Relaxed structures from a DFT study of the coincidence interface of Si-terminated NiSi2(111) with Ti-terminated TiN(111)

They can include metastable forms and reference structures, such as a clean host or a free molecule. Learned potentials proposed many of the starting structures, and made any amorphous part.

A slab (N36Ni22Si44Ti48), relaxed in r2SCAN with the first 24 atoms held:
150
Lattice="9.52 3.2978 0 -7.616 6.5957 0 0 0 30.043" pbc="T T F"
N 3.161 1.158 22.821
N 0.305 1.708 22.821
N -2.551 2.257 22.821
N 7.921 2.807 22.821
N 5.065 3.356 22.821
N 2.209 3.906 22.821
N -0.647 4.456 22.821
N -3.503 5.005 22.821
N -6.359 5.555 22.821
N 4.113 6.105 22.821
N 1.257 6.654 22.821
N -1.599 7.204 22.821
Ti -0.012 0.059 24.043
Ti 4.748 1.708 24.043
Ti 1.892 2.257 24.043
Ti -0.964 2.807 24.043
Ti -3.82 3.356 24.043
Ti 6.652 3.906 24.043
Ti 3.796 4.456 24.043
Ti 0.94 5.005 24.043
Ti -1.916 5.555 24.043
Ti -4.772 6.105 24.043
Ti 2.844 7.204 24.043
Ti -0.012 7.754 24.043
Si -3.205 4.619 6.548
Si 4.419 4.604 6.548
Si -1.31 1.309 6.585
Si 2.505 1.292 6.56
Si 0.604 4.606 6.562
Si -1.311 7.903 6.57
Si 2.479 7.908 6.564
Ni 2.529 3.497 7.235
Ni 4.396 6.822 7.209
Ni -1.306 3.528 7.278
Ni 6.303 3.502 7.293
Ni -7.023 6.793 7.301
Ni -3.209 6.801 7.264
Ni 0.583 6.795 7.276
Si 0.613 2.415 7.925
Si 2.506 5.702 7.924
Si 6.295 5.722 7.922
Si 4.411 2.388 8.007
Si -5.105 5.706 7.981
Si -1.318 5.718 8.02
Si 0.586 8.987 7.991
Si 2.536 3.492 9.529
Si 4.393 6.825 9.504
Si -1.309 3.542 9.561
Si 6.298 3.48 9.579
Si -7.009 6.795 9.581
Si -3.201 6.8 9.563
Si 0.58 6.792 9.568
Ni 0.626 2.433 10.239
Ni 2.513 5.694 10.245
Ni 6.276 5.731 10.238
Ni 4.414 2.359 10.411
Ni -5.086 5.709 10.357
Ni -1.33 5.734 10.433
Ni 0.591 8.972 10.357
Si -1.305 1.335 10.99
Si 0.609 4.643 11.094
Si 4.386 4.586 11.107
Si 2.544 7.858 11.106
Si 2.458 1.304 11.205
Si -3.193 4.585 11.25
Si -1.302 7.906 11.371
Si 0.62 2.522 12.529
Si 6.272 5.672 12.506
Si 2.515 5.651 12.589
Si -5.06 5.655 12.673
Si 0.691 8.901 12.673
Si 4.354 2.299 12.76
Si -1.328 5.737 12.84
Ni -1.256 1.45 13.175
Ni 4.303 4.53 13.368
Ni 0.619 4.667 13.364
Ni 2.609 7.751 13.366
Ni 2.389 1.333 13.541
Ni -3.207 4.573 13.615
Ni -1.319 7.878 13.796
Si 2.383 3.623 14.416
Si -1.212 3.708 14.41
Si 0.782 6.731 14.422
Si 4.322 6.563 14.486
Si -3.452 6.749 14.533
Ni 6.414 5.395 14.689
Si 0.326 1.558 14.778
Si 5.41 3.225 14.794
Si 7.822 3.229 14.806
Si -6.215 6.016 14.794
Ti 3.834 4.471 16.526
Ti 0.932 4.981 16.501
Ti 2.822 7.246 16.54
Ti -1.942 5.552 16.597
Ti 4.764 1.68 16.727
Ti 1.928 2.226 16.655
Ti -0.979 2.745 16.712
Ti -3.821 3.389 16.728
Ti -0.044 7.777 16.652
Ti -0.021 0.062 16.789
Ti -4.738 6.105 16.787
Ti 6.643 3.931 16.876
N 2.51 5.552 17.733
N 3.502 2.828 17.822
N 0.641 3.345 17.791
N -0.332 6.083 17.771
N 1.547 8.279 17.847
N 1.595 0.606 17.915
N 6.328 2.255 17.908
N -2.231 3.925 17.851
N -5.126 4.451 17.857
N 5.349 5.048 17.885
N -3.144 6.638 17.909
N -1.278 1.156 17.967
Ti 2.208 3.912 19.013
Ti -0.637 4.459 19.025
Ti 4.083 6.106 19.046
Ti 1.253 6.631 19.003
Ti 3.166 1.167 19.094
Ti 0.32 1.717 19.1
Ti -2.552 2.282 19.12
Ti 7.916 2.788 19.133
Ti 5.044 3.367 19.104
Ti -3.493 5.007 19.098
Ti -6.366 5.534 19.095
Ti -1.583 7.196 19.075
N 1.903 2.272 20.343
N 3.78 4.462 20.34
N 0.945 5.003 20.315
N -1.907 5.546 20.345
N 2.826 7.196 20.337
N -0.003 7.736 20.348
N -0.007 0.061 20.367
N 4.755 1.704 20.354
N -0.958 2.819 20.351
N -3.838 3.358 20.352
N 6.647 3.909 20.369
N -4.775 6.104 20.354
Ti 1.576 0.607 21.638
Ti -1.281 1.158 21.642
Ti 6.331 2.256 21.643
Ti 3.475 2.812 21.629
Ti 0.626 3.361 21.623
Ti -2.229 3.909 21.635
Ti -5.091 4.453 21.635
Ti 5.378 5.008 21.636
Ti 2.524 5.555 21.611
Ti -0.326 6.101 21.618
Ti -3.184 6.653 21.634
Ti 1.574 8.296 21.631

A periodic cell (N36Ni35Si70Ti48), relaxed in r2SCAN with the first 45 atoms held:
189
Lattice="9.52 3.2978 0 -7.616 6.5957 0 0 0 25.4853" pbc="T T T"
Si -2.552 2.26 1.017
Si 1.124 2.34 0.982
Si 5.2 2.334 0.982
Si -4.459 5.403 0.982
Si 3 5.609 0.967
Si -0.523 5.67 0.967
Si 1.291 8.691 0.967
Ni 3.16 1.16 1.443
Ni -0.688 1.115 1.641
Ni -2.492 4.446 1.641
Ni 5.045 4.516 1.641
Ni 1.222 4.475 1.9
Ni 3.163 7.718 1.9
Ni -0.616 7.777 1.9
Si 3.172 3.349 2.396
Si -6.357 6.672 2.396
Si -2.566 6.652 2.396
Si -0.659 3.34 2.489
Si 6.957 3.378 2.489
Si 5.086 6.657 2.489
Si 1.256 6.657 2.614
N 3.16 1.16 23.059
N 0.299 1.736 23.153
N -2.552 2.26 23.197
N 7.91 2.808 23.226
N 5.089 3.351 23.153
N 2.237 3.923 23.191
N -0.641 4.45 23.226
N -3.523 4.99 23.153
N -6.387 5.575 23.191
N 4.116 6.117 23.226
N -1.601 7.174 23.191
N 1.256 6.657 23.27
Ti 4.714 1.686 24.195
Ti 1.928 2.243 24.195
Ti -4.778 6.148 24.195
Ti -0.059 0.109 24.339
Ti 3.86 4.474 24.339
Ti -1.936 5.493 24.339
Ti -0.967 2.775 24.45
Ti -3.79 3.374 24.45
Ti 6.622 3.928 24.45
Ti 0.982 4.978 24.435
Ti 2.847 7.258 24.435
Ti -0.06 7.733 24.435
Si 3.16 1.16 3.876
Si -0.652 1.154 3.983
Si -2.544 4.458 3.983
Si 5.061 4.465 3.983
Si 1.256 4.464 4.135
Si -0.643 7.753 4.135
Si 3.155 7.753 4.135
Ni -0.674 3.334 4.828
Ni 3.196 3.333 4.783
Ni 6.959 3.394 4.828
Ni -2.593 6.639 4.783
Ni 5.099 6.647 4.828
Ni -6.355 6.701 4.783
Ni 1.256 6.657 4.934
Si 5.073 2.241 5.585
Si -2.552 2.26 5.645
Si 1.269 2.276 5.585
Si -0.672 5.547 5.596
Si 3.181 5.542 5.596
Si -4.476 5.56 5.585
Si 1.259 8.881 5.596
Si 3.19 3.343 7.127
Si -2.58 6.639 7.127
Si -6.361 6.69 7.127
Si -0.658 3.35 7.159
Si 6.966 3.373 7.159
Si 1.256 6.657 7.207
Si 5.077 6.652 7.159
Ni 5.09 2.227 7.917
Ni 1.272 2.298 7.917
Ni 3.173 5.546 7.917
Ni -4.497 5.552 7.917
Ni -0.664 5.552 7.917
Ni 1.26 8.872 7.917
Ni -2.552 2.26 7.994
Si -0.614 1.167 8.702
Si 3.16 1.16 8.709
Si 5.053 4.425 8.702
Si -2.575 4.484 8.702
Si 1.257 4.479 8.729
Si -0.63 7.745 8.729
Si 3.142 7.746 8.729
Si 5.061 2.223 10.272
Si -2.552 2.26 10.3
Si 1.289 2.275 10.272
Si 3.15 5.542 10.265
Si -4.486 5.578 10.272
Si -0.656 5.574 10.265
Si 1.275 8.854 10.265
Ni -0.594 1.14 10.998
Ni 3.16 1.16 10.996
Ni 5.02 4.421 10.998
Ni -2.561 4.515 10.998
Ni 1.263 4.493 11.058
Ni -0.62 7.733 11.058
Ni 3.126 7.744 11.058
Si -0.652 3.354 11.713
Si 6.967 3.365 11.713
Si 5.07 6.655 11.713
Si 1.256 6.657 11.927
Si 3.126 3.271 11.964
Si -6.267 6.671 11.964
Si -2.61 6.73 11.964
Si -0.598 1.131 13.313
Si 5.014 4.43 13.313
Si -2.551 4.516 13.313
Si 1.252 4.471 13.415
Si 3.151 7.746 13.415
Si -0.634 7.753 13.415
Ni -0.712 3.357 13.941
Ni 6.999 3.416 13.941
Ni 5.098 6.602 13.941
Ni 3.074 3.406 14.333
Ni -6.357 6.558 14.333
Ni -2.468 6.708 14.333
Ni 1.256 6.657 14.31
Si 0.925 2.237 14.92
Si -2.552 2.26 14.874
Si 5.21 2.557 14.92
Si -4.271 5.282 14.92
Si -0.632 5.456 14.908
Si 3.24 5.622 14.908
Si 1.161 8.892 14.908
Si 3.16 1.16 15.005
Ti -0.932 2.856 16.925
Ti -3.878 3.364 16.925
Ti 6.675 3.857 16.925
Ti 0.973 5.043 16.957
Ti 2.796 7.219 16.957
Ti 0 7.709 16.957
Ti 0.015 0.079 17.053
Ti 4.734 1.662 17.124
Ti 1.939 2.272 17.124
Ti 3.797 4.425 17.053
Ti -1.947 5.572 17.053
Ti -4.808 6.142 17.124
N -1.281 1.182 18.125
N -2.254 3.899 18.125
N 5.4 4.996 18.125
N 6.359 2.244 18.182
N 0.622 3.389 18.182
N -5.117 4.444 18.182
N 2.538 5.575 18.189
N -0.321 6.088 18.189
N 1.552 8.307 18.189
N 1.556 0.642 18.253
N 3.513 2.809 18.253
N -3.204 6.626 18.253
Ti 0.282 1.723 19.414
Ti -2.552 2.26 19.355
Ti 7.911 2.812 19.393
Ti 5.087 3.372 19.414
Ti 2.21 3.924 19.425
Ti -0.646 4.449 19.393
Ti -3.504 4.982 19.414
Ti -6.374 5.551 19.425
Ti 4.119 6.113 19.393
Ti 1.256 6.657 19.419
Ti -1.587 7.197 19.425
Ti 3.16 1.16 19.451
N -0.038 0.058 20.683
N 4.771 1.715 20.679
N 1.875 2.278 20.679
N -0.979 2.812 20.682
N -3.817 3.345 20.682
N 6.661 3.919 20.682
N 3.805 4.481 20.683
N 0.94 5.018 20.692
N -1.902 5.537 20.683
N -4.781 6.084 20.679
N 2.834 7.203 20.692
N -0.005 7.75 20.692
Ti 1.555 0.607 21.915
Ti 3.484 2.827 21.915
Ti -3.174 6.643 21.915
Ti -1.286 1.159 21.967
Ti 6.364 2.259 21.962
Ti 0.607 3.385 21.962
Ti -2.232 3.906 21.967
Ti -5.106 4.432 21.962
Ti 5.382 5.011 21.967
Ti 2.521 5.566 21.995
Ti -0.32 6.107 21.995
Ti 1.568 8.297 21.995

A slab (N36Ni35Si70Ti48), relaxed in r2SCAN with the first 45 atoms held:
189
Lattice="9.52 3.2978 0 -7.616 6.5957 0 0 0 36.5662" pbc="T T F"
N 3.159 1.16 12.635
N 0.298 1.736 12.728
N 5.088 3.351 12.728
N -3.525 4.99 12.728
N -2.553 2.26 12.772
N 7.909 2.808 12.802
N 2.236 3.923 12.767
N -0.643 4.45 12.802
N -6.388 5.575 12.767
N 4.115 6.117 12.802
N 1.255 6.657 12.846
N -1.603 7.174 12.767
Ti 4.713 1.686 13.771
Ti 1.927 2.243 13.771
Ti -4.779 6.148 13.771
Ti -0.06 0.109 13.915
Ti 3.859 4.474 13.915
Ti -1.937 5.493 13.915
Ti -0.969 2.775 14.025
Ti -3.791 3.374 14.025
Ti 6.621 3.928 14.025
Ti 0.981 4.978 14.01
Ti 2.846 7.258 14.01
Ti -0.061 7.733 14.01
Si 1.123 2.34 16.043
Si 5.199 2.334 16.043
Si -4.46 5.403 16.043
Si 2.999 5.609 16.028
Si -0.524 5.67 16.028
Si 1.29 8.691 16.028
Si -2.553 2.26 16.077
Ni 3.159 1.16 16.504
Ni -0.689 1.115 16.702
Ni -2.494 4.446 16.702
Ni 5.044 4.516 16.702
Ni 1.221 4.475 16.961
Ni 3.162 7.718 16.961
Ni -0.617 7.777 16.961
Si -0.66 3.34 17.55
Si 3.171 3.349 17.457
Si 6.956 3.378 17.55
Si -6.358 6.672 17.457
Si -2.567 6.652 17.457
Si 5.085 6.657 17.55
Si 1.255 6.657 17.675
Ti -0.018 0.06 6.61
Ti 4.75 1.712 6.607
Ti 1.886 2.262 6.607
Ti -0.969 2.809 6.611
Ti -3.82 3.356 6.611
Ti 6.651 3.911 6.611
Ti 3.795 4.461 6.61
Ti 0.936 5.009 6.613
Ti -1.916 5.555 6.61
Ti -4.774 6.103 6.607
Ti 2.841 7.204 6.613
Ti -0.012 7.757 6.613
N 1.569 0.61 7.753
N -1.287 1.159 7.765
N 6.332 2.258 7.761
N 3.478 2.813 7.753
N 0.622 3.36 7.761
N -2.232 3.906 7.765
N -5.093 4.459 7.761
N 5.381 5.012 7.765
N 2.525 5.562 7.764
N -0.328 6.104 7.764
N -3.185 6.654 7.753
N 1.568 8.304 7.764
Ti 3.159 1.16 8.958
Ti 0.3 1.713 8.981
Ti -2.553 2.26 8.994
Ti 7.917 2.807 8.992
Ti 5.068 3.36 8.981
Ti 2.21 3.915 8.981
Ti -0.646 4.458 8.992
Ti -3.506 5.003 8.981
Ti -6.368 5.557 8.981
Ti 4.11 6.11 8.992
Ti 1.255 6.657 9
Ti -1.597 7.2 8.981
N 4.756 1.711 10.241
N 1.883 2.268 10.241
N -4.778 6.097 10.241
N -0.034 0.054 10.264
N -0.968 2.807 10.273
N -3.82 3.359 10.273
N 6.648 3.911 10.273
N 3.798 4.479 10.264
N 0.945 5.014 10.276
N -1.902 5.544 10.264
N 2.833 7.209 10.276
N -0.012 7.747 10.276
Ti 1.562 0.605 11.48
Ti 6.36 2.26 11.54
Ti 3.477 2.821 11.48
Ti 0.606 3.382 11.54
Ti -5.105 4.434 11.54
Ti -3.177 6.65 11.48
Ti -1.285 1.157 11.552
Ti -2.232 3.909 11.552
Ti 5.378 5.01 11.552
Ti 2.517 5.565 11.575
Ti -0.321 6.11 11.575
Ti 1.57 8.295 11.575
Si 3.159 1.16 18.936
Si -0.652 1.153 19.046
Si -2.545 4.459 19.046
Si 5.059 4.465 19.046
Si 1.254 4.466 19.196
Si -0.642 7.753 19.196
Si 3.153 7.751 19.196
Ni 3.19 3.334 19.839
Ni -2.59 6.643 19.839
Ni -6.354 6.696 19.839
Ni -0.671 3.335 19.888
Ni 6.958 3.39 19.888
Ni 5.095 6.649 19.888
Ni 1.255 6.657 20.006
Si 5.066 2.245 20.649
Si 1.267 2.27 20.649
Si -4.471 5.562 20.649
Si -2.553 2.26 20.701
Si -0.676 5.546 20.664
Si 3.182 5.539 20.664
Si 1.259 8.884 20.664
Si -0.659 3.346 22.216
Si 3.175 3.344 22.184
Si 6.961 3.374 22.216
Si -6.356 6.678 22.184
Si -2.574 6.651 22.184
Si 5.079 6.654 22.216
Si 1.255 6.657 22.281
Ni 5.071 2.247 22.988
Ni -2.553 2.26 23.036
Ni 1.262 2.273 22.988
Ni -0.673 5.548 22.993
Ni 3.179 5.541 22.993
Ni -4.472 5.557 22.988
Ni 1.26 8.881 22.993
Si -0.64 1.173 23.794
Si 3.159 1.16 23.776
Si 5.069 4.444 23.794
Si -2.568 4.46 23.794
Si 1.254 4.463 23.777
Si -0.644 7.755 23.777
Si 3.155 7.753 23.777
Si -2.553 2.26 25.349
Si 1.258 2.263 25.322
Si 5.065 2.256 25.322
Si -4.461 5.558 25.322
Si -0.658 5.555 25.328
Si 3.166 5.551 25.328
Si 1.258 8.864 25.328
Ni -0.642 1.165 26.121
Ni 3.159 1.16 26.105
Ni 5.064 4.449 26.121
Ni -2.561 4.462 26.121
Ni 1.253 4.461 26.105
Ni -0.645 7.756 26.105
Ni 3.158 7.753 26.105
Si -0.651 3.364 26.896
Si 3.156 3.357 26.894
Si 6.972 3.358 26.896
Si -6.358 6.655 26.894
Si -2.553 6.66 26.894
Si 1.255 6.657 26.892
Si 5.06 6.653 26.896
Si -0.646 1.162 28.485
Si 3.159 1.16 28.477
Si -2.556 4.46 28.485
Si 1.255 4.458 28.477
Si 5.063 4.455 28.485
Si -0.648 7.756 28.477
Si 3.159 7.755 28.477
Ni -0.649 3.361 29.179
Ni 3.156 3.358 29.178
Ni 6.969 3.358 29.179
Ni -6.358 6.655 29.178
Ni -2.553 6.66 29.178
Ni 1.255 6.657 29.176
Ni 5.061 6.655 29.179
Si -2.553 2.26 29.891
Si 1.254 2.259 29.892
Si 5.063 2.261 29.892
Si -4.456 5.557 29.892
Si -0.649 5.56 29.889
Si 3.157 5.556 29.889
Si 1.257 8.854 29.889

A slab (N36Ni35Si70Ti48, net moment 7.3 μB), relaxed in r2SCAN with the first 45 atoms held:
189
Lattice="9.52 3.2978 0 -7.616 6.5957 0 0 0 36.5662" pbc="T T F"
N 3.157 1.159 12.635
N 0.295 1.735 12.728
N 5.086 3.35 12.728
N -3.527 4.989 12.728
N -2.555 2.259 12.772
N 7.907 2.807 12.802
N 2.234 3.922 12.767
N -0.645 4.449 12.802
N -6.39 5.574 12.767
N 4.113 6.116 12.802
N 1.253 6.656 12.846
N -1.605 7.173 12.767
Ti 4.711 1.685 13.771
Ti 1.925 2.243 13.771
Ti -4.781 6.147 13.771
Ti -0.062 0.108 13.915
Ti 3.856 4.473 13.915
Ti -1.939 5.493 13.915
Ti -0.971 2.774 14.025
Ti -3.793 3.373 14.025
Ti 6.619 3.927 14.025
Ti 0.979 4.978 14.01
Ti 2.844 7.257 14.01
Ti -0.063 7.733 14.01
Si 1.121 2.339 16.043
Si 5.196 2.333 16.043
Si -4.462 5.402 16.043
Si 2.997 5.608 16.028
Si -0.526 5.669 16.028
Si 1.288 8.69 16.028
Si -2.555 2.259 16.077
Ni 3.157 1.159 16.504
Ni -0.691 1.114 16.702
Ni -2.496 4.445 16.702
Ni 5.042 4.515 16.702
Ni 1.219 4.474 16.961
Ni 3.159 7.717 16.961
Ni -0.619 7.776 16.961
Si -0.662 3.339 17.55
Si 3.169 3.348 17.457
Si 6.954 3.377 17.55
Si -6.36 6.671 17.457
Si -2.569 6.651 17.457
Si 5.083 6.656 17.55
Si 1.253 6.656 17.675
Ti -0.02 0.059 6.603
Ti 4.747 1.711 6.601
Ti 1.884 2.261 6.601
Ti -0.971 2.808 6.604
Ti -3.823 3.355 6.604
Ti 6.649 3.91 6.604
Ti 3.792 4.461 6.603
Ti 0.933 5.008 6.606
Ti -1.917 5.554 6.603
Ti -4.776 6.102 6.601
Ti 2.84 7.203 6.606
Ti -0.014 7.756 6.606
N 1.566 0.609 7.753
N -1.289 1.158 7.763
N 6.33 2.257 7.76
N 3.476 2.812 7.753
N 0.62 3.359 7.76
N -2.235 3.905 7.763
N -5.095 4.458 7.76
N 5.379 5.011 7.763
N 2.523 5.561 7.763
N -0.33 6.103 7.763
N -3.187 6.653 7.753
N 1.566 8.303 7.763
Ti 3.157 1.159 8.959
Ti 0.298 1.712 8.982
Ti -2.555 2.259 8.996
Ti 7.915 2.806 8.994
Ti 5.065 3.359 8.982
Ti 2.208 3.914 8.982
Ti -0.648 4.457 8.994
Ti -3.508 5.003 8.982
Ti -6.37 5.556 8.982
Ti 4.108 6.109 8.994
Ti 1.253 6.656 9.002
Ti -1.599 7.199 8.982
N 4.754 1.711 10.238
N 1.881 2.267 10.238
N -4.78 6.096 10.238
N -0.036 0.053 10.26
N -0.97 2.806 10.269
N -3.821 3.358 10.269
N 6.646 3.91 10.269
N 3.795 4.478 10.26
N 0.943 5.013 10.273
N -1.904 5.543 10.26
N 2.831 7.209 10.273
N -0.015 7.746 10.273
Ti 1.559 0.603 11.482
Ti 6.358 2.259 11.541
Ti 3.475 2.821 11.482
Ti 0.604 3.382 11.541
Ti -5.107 4.433 11.541
Ti -3.178 6.649 11.482
Ti -1.287 1.156 11.552
Ti -2.234 3.909 11.552
Ti 5.376 5.01 11.552
Ti 2.515 5.564 11.575
Ti -0.323 6.109 11.575
Ti 1.567 8.294 11.575
Si 3.157 1.159 18.935
Si -0.654 1.152 19.046
Si -2.547 4.458 19.046
Si 5.056 4.464 19.046
Si 1.252 4.465 19.196
Si -0.643 7.752 19.196
Si 3.15 7.75 19.196
Ni 3.188 3.333 19.839
Ni -2.592 6.642 19.839
Ni -6.356 6.695 19.839
Ni -0.674 3.334 19.888
Ni 6.956 3.389 19.888
Ni 5.093 6.648 19.888
Ni 1.253 6.656 20.007
Si 5.064 2.244 20.649
Si 1.264 2.269 20.649
Si -4.473 5.561 20.649
Si -2.555 2.259 20.701
Si -0.678 5.545 20.665
Si 3.18 5.538 20.665
Si 1.257 8.884 20.665
Si -0.661 3.345 22.216
Si 3.173 3.343 22.184
Si 6.959 3.373 22.216
Si -2.576 6.65 22.184
Si -6.358 6.677 22.184
Si 5.077 6.653 22.216
Si 1.253 6.656 22.282
Ni 5.069 2.246 22.988
Ni -2.555 2.259 23.036
Ni 1.26 2.272 22.988
Ni -0.676 5.548 22.994
Ni 3.177 5.54 22.994
Ni -4.474 5.556 22.988
Ni 1.258 8.88 22.994
Si -0.642 1.172 23.795
Si 3.157 1.159 23.776
Si 5.067 4.443 23.795
Si -2.57 4.459 23.795
Si 1.252 4.462 23.777
Si -0.646 7.754 23.777
Si 3.153 7.752 23.777
Si -2.555 2.259 25.349
Si 1.255 2.262 25.322
Si 5.063 2.255 25.322
Si 3.164 5.55 25.328
Si -4.463 5.557 25.322
Si -0.66 5.554 25.328
Si 1.256 8.863 25.328
Ni -0.644 1.165 26.122
Ni 3.157 1.159 26.105
Ni 5.062 4.448 26.122
Ni -2.563 4.461 26.122
Ni 1.251 4.46 26.105
Ni -0.647 7.755 26.105
Ni 3.155 7.752 26.105
Si -0.653 3.363 26.896
Si 3.154 3.356 26.894
Si 6.97 3.357 26.896
Si -6.36 6.654 26.894
Si -2.555 6.659 26.894
Si 1.253 6.656 26.892
Si 5.058 6.652 26.896
Si -0.648 1.161 28.485
Si 3.157 1.159 28.477
Si -2.558 4.459 28.485
Si 1.252 4.458 28.477
Si 5.061 4.454 28.485
Si -0.651 7.755 28.477
Si 3.157 7.755 28.477
Ni -0.651 3.36 29.18
Ni 3.154 3.357 29.178
Ni 6.967 3.357 29.18
Ni -6.361 6.654 29.178
Ni -2.555 6.659 29.178
Ni 1.253 6.656 29.176
Ni 5.059 6.654 29.18
Si -2.555 2.259 29.892
Si 1.252 2.258 29.892
Si 5.061 2.26 29.892
Si -4.458 5.556 29.892
Si -0.651 5.559 29.889
Si 3.155 5.555 29.889
Si 1.255 8.853 29.889

A slab (N36Ni35Si70Ti48), relaxed in r2SCAN with the first 45 atoms held:
189
Lattice="9.52 3.2978 0 -7.616 6.5957 0 0 0 37.1354" pbc="T T F"
N 3.16 1.16 16.247
N 0.298 1.735 16.34
N 5.089 3.35 16.34
N -3.524 4.989 16.34
N -2.552 2.259 16.384
N 7.909 2.807 16.414
N 2.236 3.922 16.378
N -0.642 4.449 16.414
N -6.387 5.574 16.378
N 4.116 6.116 16.414
N -1.602 7.174 16.378
N 1.256 6.656 16.457
Ti 4.714 1.685 17.383
Ti 1.928 2.243 17.383
Ti -4.778 6.147 17.383
Ti -0.06 0.109 17.526
Ti 3.859 4.473 17.526
Ti -1.936 5.493 17.526
Ti -0.968 2.774 17.637
Ti -3.791 3.373 17.637
Ti 6.622 3.927 17.637
Ti 0.981 4.978 17.622
Ti 2.846 7.258 17.622
Ti -0.061 7.733 17.622
Si 3 5.609 19.64
Si -0.523 5.67 19.64
Si 1.291 8.69 19.64
Si -2.552 2.259 19.689
Si 1.123 2.339 19.655
Si 5.199 2.333 19.655
Si -4.46 5.402 19.655
Ni 3.16 1.16 20.115
Ni -0.688 1.114 20.314
Ni -2.493 4.445 20.314
Ni 5.044 4.515 20.314
Ni 1.222 4.474 20.573
Ni 3.162 7.717 20.573
Ni -0.617 7.776 20.573
Si 3.171 3.348 21.069
Si -6.358 6.671 21.069
Si -2.567 6.651 21.069
Si -0.659 3.339 21.161
Si 6.956 3.377 21.161
Si 5.086 6.656 21.161
Si 1.256 6.656 21.287
Si -0.567 1.082 6.593
Si 4.956 4.425 6.593
Si -2.526 4.567 6.593
Si 1.32 4.508 6.876
Si -0.637 7.675 6.876
Si 3.084 7.786 6.876
Ni -0.68 3.359 7.051
Ni 6.984 3.385 7.051
Ni 5.079 6.628 7.051
Ni 1.256 6.656 7.769
Si -2.552 2.259 7.926
Ni 3.071 3.415 7.937
Ni -6.365 6.551 7.937
Ni -2.459 6.704 7.937
Si 3.16 1.16 8.144
Si 0.937 2.292 8.084
Si 5.251 2.518 8.084
Si -4.325 5.265 8.084
Si -0.618 5.378 8.122
Si 3.3 5.672 8.122
Si 1.085 8.918 8.122
Ti -0.943 2.841 10.082
Ti -3.861 3.362 10.082
Ti 6.667 3.872 10.082
Ti 0.972 5.022 10.149
Ti 2.813 7.228 10.149
Ti -0.018 7.719 10.149
Ti -0.009 0.086 10.262
Ti 4.702 1.695 10.301
Ti 1.925 2.227 10.301
Ti 3.814 4.441 10.262
Ti -1.942 5.548 10.262
Ti -4.763 6.152 10.301
N -1.298 1.183 11.319
N -2.248 3.883 11.319
N 5.409 5.008 11.319
N 1.553 0.618 11.446
N 6.349 2.246 11.364
N 3.494 2.821 11.446
N 0.624 3.379 11.364
N -5.11 4.45 11.364
N 2.542 5.573 11.374
N -0.326 6.084 11.374
N -3.184 6.635 11.446
N 1.551 8.311 11.374
Ti -2.552 2.259 12.533
Ti 3.16 1.16 12.637
Ti 0.281 1.723 12.602
Ti 7.909 2.808 12.587
Ti 5.087 3.371 12.602
Ti 2.207 3.925 12.613
Ti -0.642 4.448 12.587
Ti -3.505 4.981 12.602
Ti -6.375 5.548 12.613
Ti 4.117 6.117 12.587
Ti 1.256 6.656 12.597
Ti -1.585 7.198 12.613
N -0.039 0.056 13.87
N 4.77 1.715 13.865
N 1.873 2.277 13.865
N -0.979 2.81 13.872
N -3.816 3.346 13.872
N 6.658 3.919 13.872
N 3.803 4.482 13.87
N 0.94 5.016 13.878
N -1.901 5.537 13.87
N -4.78 6.083 13.865
N 2.834 7.202 13.878
N -0.006 7.75 13.878
Ti 1.554 0.606 15.101
Ti 3.483 2.827 15.101
Ti -3.174 6.642 15.101
Ti -1.287 1.158 15.154
Ti 6.362 2.259 15.15
Ti 0.606 3.384 15.15
Ti -2.232 3.905 15.154
Ti -5.106 4.432 15.15
Ti 5.382 5.012 15.154
Ti 2.52 5.567 15.182
Ti -0.319 6.106 15.182
Ti 1.567 8.295 15.182
Si 3.16 1.16 22.542
Si -0.652 1.151 22.654
Si -2.543 4.459 22.654
Si 5.058 4.465 22.654
Si 1.254 4.466 22.805
Si 3.153 7.75 22.805
Si -0.64 7.752 22.805
Ni -0.67 3.333 23.499
Ni 3.189 3.333 23.452
Ni 6.957 3.39 23.499
Ni -2.589 6.644 23.452
Ni 5.096 6.65 23.499
Ni -6.353 6.694 23.452
Ni 1.256 6.656 23.615
Si 5.066 2.245 24.264
Si -2.552 2.259 24.317
Si 1.267 2.267 24.264
Si -0.675 5.545 24.278
Si 3.183 5.539 24.278
Si -4.469 5.562 24.264
Si 1.259 8.884 24.278
Si -0.659 3.344 25.827
Si 3.174 3.343 25.796
Si 6.961 3.375 25.827
Si -6.354 6.676 25.796
Si -2.573 6.651 25.796
Si 5.081 6.654 25.827
Si 1.256 6.656 25.889
Ni 5.07 2.249 26.599
Ni 1.261 2.269 26.599
Ni -0.672 5.548 26.602
Ni 3.179 5.541 26.602
Ni -4.468 5.556 26.599
Ni 1.26 8.88 26.602
Ni -2.552 2.259 26.65
Si -0.64 1.172 27.405
Si 3.16 1.16 27.382
Si 5.07 4.444 27.405
Si -2.567 4.459 27.405
Si 1.255 4.461 27.378
Si -0.645 7.754 27.378
Si 3.157 7.753 27.378
Si -2.552 2.259 29.001
Si 1.256 2.26 28.969
Si 5.064 2.258 28.969
Si 3.169 5.549 28.972
Si -4.458 5.557 28.969
Si -0.66 5.553 28.972
Si 1.258 8.866 28.972
Ni -0.642 1.165 29.692
Ni 3.16 1.16 29.665
Ni 5.065 4.449 29.692
Ni -2.56 4.46 29.692
Ni 1.254 4.46 29.66
Ni -0.645 7.755 29.66
Ni 3.158 7.753 29.66
Si -0.647 3.365 30.39
Si 3.154 3.356 30.381
Si 6.973 3.354 30.39
Si -6.355 6.653 30.381
Si -2.552 6.662 30.381
Si 1.256 6.656 30.363
Si 5.057 6.654 30.39
